Relaxed surfaces of BaIn6 (I4/mmm)

Miller indices refer to the conventional cell with roughly a = 4.8 Å, c = 34.3 Å. A slab's termination, or an adsorbate's site, needn't be the most stable one. Unless it was free, the lattice is the bulk crystal's, which may come from another functional.

A (118) slab (8 Ba and 48 In atoms), relaxed in r2SCAN with the first 28 atoms held:
56
Lattice="7.0036 0 0 3.5018 21.909 0 0 0 26.0093" pbc="T T F"
In 7.007 5.12 6.367
In 3.507 9.722 6.35
In 1.709 7.39 6.899
In 5.29 7.38 6.894
In 6.995 9.88 7.01
In 5.099 12.309 7.112
In 8.905 12.298 7.106
In 7.005 14.774 7.137
Ba 3.503 4.163 7.63
In 3.502 20.509 7.935
In 1.982 0.753 7.999
In 5.021 0.753 7.998
In 7.003 2.947 8.292
Ba 7.005 19.25 8.873
In 3.503 7.695 9.307
In 5.239 15.755 9.547
In 8.767 15.757 9.546
In 1.79 10.15 9.618
In 5.212 10.151 9.621
In 3.497 13.006 9.726
In 7.006 12.992 9.743
In 3.502 18.183 9.754
Ba 7.004 6.554 10.316
In 3.502 0.726 10.607
In 1.751 3.119 10.895
In 5.253 3.119 10.895
In 3.502 5.511 11.182
Ba 3.502 21.592 11.474
In 7.005 9.874 11.991
In 3.493 15.27 12.231
In 6.986 15.464 12.243
In 5.296 18.134 12.199
In 8.705 18.117 12.196
In 5.279 12.349 12.261
In 8.712 12.357 12.269
In 7.017 20.537 12.499
Ba 3.499 8.803 12.866
In 7.004 2.983 13.39
In 1.886 5.366 13.709
In 5.112 5.365 13.713
In 7.001 7.65 13.77
Ba 3.501 1.92 14.293
In 3.495 12.444 14.8
In 3.498 17.702 14.783
In 5.303 15.023 14.896
In 8.659 15.016 14.886
In 5.241 20.303 14.931
In 8.768 20.302 14.957
In 7.002 17.758 15.201
Ba 6.992 11.12 15.449
In 7.007 0.754 15.484
In 3.495 5.373 16.427
In 1.535 7.702 16.387
In 5.457 7.7 16.384
In 3.491 9.886 16.377
Ba 6.999 4.366 16.707
